Relaxed structures: amorphous Ti60Zr25Al15 oxide

A learned potential made each cell by melting and quenching, and DFT then relaxed it at 0 K.

A cell of the glass, with its volume free (Al6O65Ti20Zr8), relaxed in r2SCAN+rVV10:
99
Lattice="10.4799 0 0 0 10.4799 0 0 0 10.4799" pbc="T T T"
O 3.814 2.678 0.128
O 7.4 5.912 0.317
O 8.449 1.897 0.447
O 6.179 3.61 0.371
O 10.29 6.852 0.363
O 3.642 8.603 0.414
Ti 10.186 8.959 0.649
Al 10.305 1.613 0.7
Ti 7.95 3.763 0.688
O 1.766 1.214 0.904
Zr 0.721 5.067 1.122
O 2.221 6.478 1.186
O 4.932 6.2 1.379
O 1.409 8.858 1.387
O 7.39 10.063 1.732
O 4.784 0.88 1.829
O 0.049 3.091 1.777
O 10.12 0.118 1.88
Ti 3.75 2.598 2.035
O 2.441 3.975 2.214
O 7.888 4.229 2.373
Zr 3.355 7.734 2.397
O 9.393 8.3 2.43
Ti 1.69 0.144 2.473
Ti 5.834 10.378 2.802
Ti 5.403 5.248 2.856
O 10.387 5.546 3.021
O 5.297 8.486 3.007
O 5.103 3.417 3.064
O 2.737 1.725 3.267
O 2.916 9.58 3.275
O 7.176 1.193 3.528
Zr 8.844 10.288 3.517
Zr 1.139 3.106 3.607
Ti 10.419 7.598 3.729
O 0.544 1.078 3.76
O 4.104 6.077 3.781
O 6.788 6.144 3.779
O 1.831 7.24 3.798
Zr 8.675 4.974 4.088
O 7.385 9.053 4.424
Ti 6.204 7.754 4.51
O 5.052 0.397 4.554
O 9.816 3.362 4.637
O 10.43 9.26 4.553
Ti 6.016 2.149 4.704
O 7.253 3.558 4.846
O 9.151 6.862 4.888
O 2.044 4.533 4.957
Ti 2.613 6.299 5.235
O 9.224 0.9 5.398
O 4.453 7.867 5.532
Ti 0.69 0.516 5.601
O 4.442 2.763 5.637
O 1.682 2.105 5.856
Ti 8.575 2.551 5.861
Zr 4.002 9.807 5.922
O 2.024 9.775 6.007
O 6.936 1.573 6.195
Ti 2.981 3.402 6.253
O 8.704 4.936 6.444
O 1.606 7.184 6.424
O 6.663 7.14 6.491
Ti 8.488 6.841 6.72
O 3.574 5.382 6.763
O 9.673 8.18 7.143
O 0.263 0.1 7.398
Ti 0.89 8.685 7.435
O 5.259 10.376 7.383
O 9.224 2.652 7.609
Zr 4.752 6.955 7.593
O 0.719 4.863 7.706
O 3.598 8.615 7.775
Al 6.557 0.965 7.863
O 3.171 3.255 8.179
Ti 9.536 4.473 8.178
O 6.06 2.58 8.333
O 8.108 0.443 8.454
Al 9.765 1.048 8.501
O 8.684 6.215 8.479
Ti 2.338 5.021 8.559
O 2.985 0.557 8.986
O 5.16 5.295 8.998
O 2.888 6.624 9.091
O 5.64 7.775 9.264
O 1.011 8.544 9.257
O 0.432 2.127 9.428
Ti 5.076 3.467 9.416
Zr 4.455 9.647 9.355
Ti 2.279 2.013 9.662
O 6.098 0.248 9.807
O 9.893 0.065 10.08
O 1.821 4.257 10.068
O 9.444 4.386 10.085
Al 8.681 6.846 10.125
Al 5.788 6.347 10.329
Al 2.147 7.702 10.347
O 8.433 8.597 10.281
Ti 7.813 0.016 10.415

A cell of the glass, with its volume free (Al4O66Ti21Zr9), relaxed in r2SCAN+rVV10:
100
Lattice="10.3987 0 0 0 10.3987 0 0 0 10.3987" pbc="T T T"
Zr 6.587 9.314 0.075
O 0.007 9.935 0.175
Ti 6.57 5.587 0.299
O 7.086 0.848 0.574
O 7.857 3.317 0.61
O 5.942 7.352 0.551
O 2.206 1.109 0.775
O 2.542 9.059 0.755
O 10.269 4.744 0.962
O 2.689 3.68 1.071
O 8.131 8.721 1.205
O 10.141 2.234 1.328
O 0.069 7.195 1.3
O 5.001 9.446 1.456
Al 3.791 5.078 1.571
Ti 9.867 8.94 1.558
O 3.756 6.873 1.702
O 5.517 4.61 1.793
O 7.782 5.72 1.847
Zr 8.271 1.677 2.138
Ti 1.305 2.969 2.17
O 4.616 1.485 2.261
Zr 3.21 10.375 2.317
Al 5.029 7.909 2.364
O 9.308 10.355 2.688
Zr 9.872 5.739 2.81
O 6.908 2.849 3.035
Ti 6.815 4.727 3.084
O 1.964 1.677 3.338
O 0.648 4.101 3.295
O 1.206 9.504 3.29
O 6.941 0.335 3.372
O 3.322 5.028 3.354
O 6.481 7.817 3.406
O 9.253 7.805 3.472
O 3.817 8.604 3.547
Ti 5.548 1.597 3.719
Ti 7.911 9.178 3.757
O 0.97 6.581 3.948
O 9.483 2.006 4.022
O 8.508 4.773 4.094
Ti 0.346 0.623 4.191
O 4.444 2.988 4.449
O 4.057 0.442 4.515
O 5.821 5.493 4.457
Ti 0.497 8.113 4.582
Ti 3.948 4.66 4.909
O 9.646 9.785 5.043
Al 6.367 7.118 5.085
Ti 3.706 9.024 5.3
Ti 2.97 1.91 5.354
O 6.818 2.451 5.477
Zr 8.859 3.313 5.535
O 7.28 8.877 5.459
O 1.565 0.811 5.632
O 2.428 3.696 5.753
O 4.798 7.585 5.776
O 2.008 8.493 5.849
O 9.976 4.955 6.307
O 9.967 7.669 6.311
O 0.066 2.592 6.682
O 7.078 6.83 6.736
O 4.173 1.858 6.817
O 4.889 4.503 6.797
O 4.709 9.709 6.83
O 8.584 0.889 6.868
Ti 6.116 3.093 6.971
Zr 8.742 9.316 6.952
O 7.729 4.067 7.133
O 1.87 6.092 7.274
Zr 1.229 4.127 7.458
Ti 1.203 7.697 7.494
Zr 8.709 5.912 7.582
Ti 5.621 8.161 7.567
Ti 9.953 1.365 7.976
O 0.078 9.997 8.007
O 6.31 1.48 8.133
Ti 4.535 0.664 8.175
O 4.669 6.798 8.293
O 7.266 8.902 8.424
Al 4.49 4.916 8.521
O 3.004 3.838 8.636
O 2.73 0.816 8.714
O 10.082 7.263 8.703
O 2.266 8.552 8.745
O 10.111 4.72 8.891
O 8.654 2.121 9.121
O 5.993 3.935 9.099
O 0.806 2.49 9.203
O 4.885 9.235 9.176
O 7.772 5.91 9.447
Ti 6.679 2.35 9.8
O 4.657 1.853 9.907
Ti 2.909 2.413 9.922
Ti 1.688 10.033 9.861
O 2.022 6.264 10.035
Ti 0.308 6.193 10.147
Zr 3.708 7.517 10.128
Ti 9.677 3.313 10.19
O 4.433 5.449 10.236

A cell of the glass, with its volume free (Al6O65Ti20Zr8), relaxed in r2SCAN+rVV10:
99
Lattice="10.3371 0 0 0 10.3371 0 0 0 10.3371" pbc="T T T"
O 2.6 9.052 0.13
Ti 5.603 5.78 0.213
O 1.156 6.087 0.167
O 7.278 6.904 0.31
Al 3.854 2.771 0.397
Ti 8.01 3.366 0.437
O 9.51 1.93 0.627
O 6.47 4.264 0.596
O 5.69 9.117 0.946
O 4.266 0.959 1.03
O 6.867 1.639 1.123
Ti 2.398 0.369 1.17
Al 8.361 0.573 1.322
Zr 3.952 8.024 1.615
Al 6.958 8.051 1.619
O 0.659 8.049 1.813
O 8.445 9.132 1.765
O 5.512 6.611 1.943
Ti 1.175 5.914 1.996
O 1.119 0.986 2.15
O 3.95 3.172 2.132
O 8.657 3.878 2.096
O 1.343 4.072 2.071
O 2.829 6.455 2.321
O 2.942 9.528 2.575
Ti 5.369 1.403 2.676
Zr 10.281 2.564 2.702
O 9.756 6.177 2.707
O 8.865 1.107 3.003
Ti 9.439 8.07 2.951
O 6.375 0.041 3.226
Al 2.814 3.821 3.327
O 7.525 7.382 3.254
Ti 8.481 5.134 3.734
O 4.731 8.198 3.655
O 6.347 2.457 3.817
O 4.025 1.001 3.958
O 6.621 4.974 4.141
Ti 5.802 6.767 4.096
O 1.624 2.678 4.178
O 9.49 3.653 4.397
O 1.94 5.13 4.427
O 9.658 8.787 4.548
Ti 3.483 9.437 4.462
Zr 7.615 0.928 4.608
O 3.975 3.472 4.749
Al 5.779 3.643 5.05
O 2.054 0.206 5.113
O 8.989 6.123 5.107
O 4.405 6.056 5.164
O 2.454 7.981 5.247
Ti 3.136 1.877 5.401
Zr 0.677 3.842 5.717
Ti 2.571 6.296 5.737
O 9.38 1.29 5.776
O 7.31 9.631 5.807
O 4.666 9.816 5.849
O 6.494 7.127 5.862
O 7.073 2.434 6.104
Zr 8.481 7.86 6.097
Zr 0.672 0.243 6.511
O 1.575 2.229 6.702
O 0.957 5.677 6.67
O 4.308 1.943 6.804
O 5.663 4.255 6.778
Ti 5.283 6.109 7.018
Ti 5.847 9.438 7.137
O 9.83 9.028 7.22
Ti 8.511 2.301 7.32
O 9.756 3.64 7.405
O 3.456 5.655 7.473
O 4.569 7.891 7.459
O 8.62 6.265 7.633
Ti 5.699 2.518 7.786
O 2.167 9.9 7.806
O 6.495 0.751 7.946
O 7.429 8.519 8.079
O 9.766 1.106 8.291
Zr 10.316 5.705 8.526
Ti 3.21 8.709 8.545
O 1.766 7.342 8.648
O 6.155 6.019 8.684
O 7.566 2.893 8.762
O 1.587 4.272 8.842
Ti 9.109 9.594 8.907
O 4.739 9.792 8.919
Al 7.672 7.009 8.955
Ti 2.852 5.613 9.248
Zr 0.488 2.623 9.388
O 5.053 2.211 9.477
O 9.498 7.618 9.511
O 9.521 4.257 9.876
Ti 5.858 0.423 10.007
O 7.779 10.282 9.986
O 3.991 4.493 10.128
O 4.024 6.968 10.078
O 0.167 9.829 10.078
O 2.214 2.021 10.277
Ti 0.821 8.119 10.315

A cell of the glass, with its volume free (Al4O66Ti21Zr9), relaxed in r2SCAN+rVV10:
100
Lattice="10.516 0 0 0 10.516 0 0 0 10.516" pbc="T T T"
O 5.987 5.61 0.079
O 4.48 0.578 0.25
Ti 4.706 7.129 0.21
O 6.415 8.11 0.376
Ti 7.725 6.158 0.494
O 0.992 6.708 0.514
O 8.597 4.608 0.727
Ti 0.387 1.678 0.938
O 8.86 7.696 1.126
O 0.682 3.631 1.323
Ti 5.844 0.934 1.436
O 3.292 3.499 1.508
O 2.358 9.874 1.454
O 6.545 2.618 1.604
O 10.271 0.112 1.656
O 9.118 2.282 1.745
Al 10.445 7.267 1.763
O 4.17 6.893 1.96
O 7.427 10.318 2.003
Ti 7.377 8.415 2.223
O 7.075 6.455 2.311
Ti 9.767 4.044 2.369
O 1.519 1.648 2.56
O 9.924 5.903 2.837
Ti 8.797 0.736 2.895
Ti 2.244 3.388 2.918
O 0.9 8.153 2.899
O 5.145 0.796 3.074
O 5.421 4.639 3.125
O 5.81 8.392 3.227
Al 5.491 6.438 3.311
Zr 1.302 10.2 3.252
Ti 6.483 3.34 3.442
O 8.064 4.311 3.49
O 1.952 5.234 3.459
Zr 2.69 7.165 3.511
O 8.461 8.06 3.777
O 0.151 3.575 3.911
Ti 8.33 6.128 4.038
O 3.071 9.151 3.952
O 7.884 1.763 4.109
O 9.753 10.301 4.11
O 3.338 3.111 4.41
Zr 4.936 9.831 4.517
O 4.242 6.557 4.691
O 6.688 6.367 4.76
Ti 0.583 5.122 4.905
O 1.564 0.627 5.05
O 6.871 10.136 5.197
O 6.048 3.123 5.342
O 1.45 6.912 5.277
O 9.434 5.931 5.54
Zr 8.606 9.158 5.616
O 4.132 0.85 5.713
Ti 4.178 2.691 5.913
Ti 7.499 1.451 5.995
O 4.898 8.527 6.288
O 0.931 4.303 6.413
Zr 5.58 6.553 6.453
Ti 2.311 0.682 6.611
O 8.306 2.841 6.735
O 8.645 0.296 6.839
Ti 1.354 7.792 6.839
O 10.355 8.973 6.834
O 2.49 9.294 6.797
O 7.298 5.351 7.004
O 7.703 7.889 6.958
O 2.745 2.521 7.081
Al 6.729 3.657 7.143
O 4.952 4.569 7.282
O 5.95 1.894 7.405
O 0.641 1.125 7.543
Ti 8.949 5.883 7.66
O 2.789 7.167 7.889
Ti 4.048 8.82 7.935
Zr 0.527 3.079 7.973
O 0.28 6.688 7.975
Ti 10.208 10.164 8.325
O 3.554 0.2 8.423
O 9.528 4.41 8.445
O 5.773 9.806 8.44
O 5.417 7.206 8.451
Ti 5.269 1.006 8.931
Zr 7.239 8.486 8.903
O 6.835 3.774 9.012
Ti 5.106 4.592 9.186
O 1.722 4.042 9.32
O 8.235 6.639 9.252
O 8.774 9.647 9.273
Zr 1.711 6.106 9.373
O 1.084 9.652 9.351
O 4.361 2.963 9.508
O 9.846 2.018 9.733
O 3.677 5.668 9.931
O 3.681 8.502 9.945
O 6.817 1.171 10.059
O 1.933 1.56 10.341
Zr 8.042 2.761 10.315
Ti 2.686 10.191 10.326
Al 2.829 3.084 10.395

A cell of the glass, with its volume free (Al6O65Ti20Zr8), relaxed in r2SCAN+rVV10:
99
Lattice="10.3851 0 0 0 10.3851 0 0 0 10.3851" pbc="T T T"
Zr 9.742 0.878 0.043
Ti 0.643 4.569 0.012
Ti 4.324 5.137 0.048
Ti 7.768 5.764 0.027
O 5.878 8.339 0.054
O 7.699 3.658 0.255
O 3.198 9.219 0.488
Zr 2.605 0.758 0.616
Zr 6.269 2.108 0.574
O 2.315 4.909 0.635
O 4.647 3.467 0.676
O 0.092 2.947 0.849
O 9.492 5.244 0.962
O 3.828 6.82 1.079
O 8.882 9.504 1.116
Al 4.586 8.406 1.206
O 0.793 0.057 1.289
O 1.303 7.264 1.461
O 8.334 1.729 1.632
O 6.816 6.114 1.641
Ti 8.994 3.609 1.816
O 4.711 1.163 1.879
O 2.483 2.338 2.083
Ti 2.581 5.946 2.431
Zr 0.079 8.699 2.39
O 6.21 3.241 2.548
Ti 4.328 3.002 2.74
O 4.262 4.914 2.65
O 4.77 8.964 2.84
Ti 6.417 5.068 2.976
O 8.879 7.544 3.024
O 6.922 0.008 3.291
Ti 8.405 0.886 3.345
O 8.244 4.61 3.32
O 1.389 4.835 3.257
Al 5.19 0.3 3.388
O 9.956 2.796 3.435
O 1.871 9.267 3.389
Ti 1.457 2.954 3.464
O 9.849 10.217 3.784
O 2.929 6.966 3.937
O 3.226 3.263 4.312
O 5.208 1.847 4.421
Ti 3.79 8.67 4.43
O 3.584 0.159 4.54
O 7.821 2.078 4.65
O 6.014 5.763 4.614
O 0.375 7.731 4.743
O 1.536 1.641 4.826
Ti 8.943 7.361 4.786
Zr 1.135 10.021 5.07
Zr 8.97 3.789 5.196
Al 1.848 6.819 5.417
O 8.135 8.777 5.508
O 5.169 8.854 5.529
Ti 3.422 1.818 5.56
O 8.866 5.766 5.873
Ti 6.472 2.053 5.981
O 2.437 8.423 6.031
Ti 5.074 5.309 6.085
O 3.28 5.723 6.141
O 0.11 3.34 6.271
O 5.172 3.482 6.4
O 10.015 0.285 6.572
O 7.114 0.457 6.72
O 0.923 5.961 6.664
O 7.697 3.289 6.755
O 2.185 0.394 6.88
O 4.81 1.087 6.866
Al 5.643 9.774 7.011
O 2.743 2.831 7.112
Ti 8.624 9.613 7.104
O 5.788 6.364 7.303
O 9.513 7.903 7.421
Zr 0.755 1.921 7.591
Al 2.672 9.251 7.612
Ti 9.714 6.228 7.672
Zr 2.312 5.071 7.909
O 4.347 8.986 8.035
O 6.797 8.742 8.066
Ti 4.474 2.5 8.265
Al 7.965 3.314 8.573
O 8.572 5.015 8.661
Ti 5.484 7.536 8.685
O 9.287 2.145 8.762
O 1.061 3.718 8.819
O 3.991 4.256 8.767
O 6.27 2.659 8.851
O 1.622 8.687 8.881
O 3.433 6.631 9.004
O 8.985 9.917 8.997
O 0.822 6.168 9.205
O 1.24 1.106 9.472
O 3.952 1.402 9.539
O 5.895 5.825 9.741
O 8.328 7.316 9.87
Ti 2.147 7.534 10.103
Ti 7.68 9.13 10.137
O 6.86 0.387 10.275

A cell of the glass, with its volume free (Al4O64Ti20Zr9), relaxed in r2SCAN+rVV10:
97
Lattice="10.3269 0 0 0 10.3269 0 0 0 10.3269" pbc="T T T"
O 5.761 1.594 0.026
Ti 3.223 9.24 0.228
Al 6.111 3.258 0.516
O 0.907 2.029 0.843
Ti 6.21 0.038 0.991
O 0.634 7.061 1.098
O 1.584 9.785 1.108
Ti 9.613 2.967 1.316
O 7.698 3.424 1.34
O 10.17 4.559 1.261
Al 9.385 6.164 1.254
O 3.169 7.781 1.309
Ti 10.153 9.124 1.361
O 8.552 7.911 1.456
O 3.245 2.561 1.587
O 4.143 10.306 1.725
O 5.392 4.195 1.842
O 2.656 5.439 1.797
O 9.519 0.383 1.912
Ti 2.328 1.01 1.93
O 6.149 8.694 2.151
O 7.025 0.948 2.407
O 8.226 5.897 2.632
Zr 3.608 4.091 2.864
Ti 6.968 4.612 2.923
Zr 1.856 7.046 3.019
O 0.352 8.52 3.117
O 9.626 2.714 3.224
Ti 4.702 9.222 3.219
Ti 7.467 7.637 3.346
Ti 8.515 0.859 3.47
O 0.676 5.362 3.523
O 2.384 0.597 3.623
O 6.014 6.129 3.734
O 8.282 9.41 3.841
O 3.669 7.953 3.927
O 2.091 3.169 4.22
O 4.8 3.161 4.327
O 4.947 0.305 4.368
Ti 0.394 3.871 4.437
O 3.354 5.613 4.437
O 7.386 3.91 4.477
O 5.994 8.425 4.631
O 8.44 7.194 4.895
Zr 3.53 1.688 4.974
O 10.212 0.483 5.082
Ti 4.935 6.886 5.15
O 1.402 7.442 5.076
Zr 10.042 8.764 5.164
O 7.584 1.414 5.272
Ti 6.188 3.267 5.796
Ti 2.249 5.973 5.857
Zr 6.297 10.15 5.941
O 0.572 5.085 5.988
O 10.103 2.83 6.196
O 5.15 1.753 6.483
O 5.273 4.652 6.547
O 8.106 9.261 6.468
O 2.559 1.258 6.595
Al 8.572 2.056 6.632
O 3.654 6.991 6.585
Ti 0.763 0.997 6.72
O 6.147 7.1 6.731
Ti 8.093 7.128 6.802
O 9.918 7.611 6.944
O 1.033 9.526 7.014
O 7.408 3.207 7.218
O 2.608 4.512 7.156
O 4.757 9.549 7.169
O 8.592 5.476 7.457
O 9.353 0.896 7.741
Zr 0.517 4.299 7.897
O 6.788 0.517 7.994
Ti 4.233 4.432 8.072
O 1.1 2.295 8.3
Ti 0.734 8.199 8.304
Zr 4.872 7.743 8.352
Ti 8.254 9.862 8.405
Zr 4.714 0.916 8.5
O 7.847 8.009 8.491
O 0.885 6.313 8.646
O 3.89 2.809 8.831
Ti 7.884 4.593 8.892
O 3.924 5.922 9.047
O 2.607 8.182 9.1
O 9.291 3.567 9.265
O 6.117 4.174 9.342
O 10.046 9.034 9.546
O 2.938 0.696 9.689
Ti 2.119 2.447 9.75
O 1.844 4.273 9.715
O 4.928 9.489 9.725
O 5.902 7.176 9.895
O 8.327 5.999 10.147
Al 7.529 7.668 10.225
Zr 2.255 6.222 10.26
O 7.529 9.682 10.279
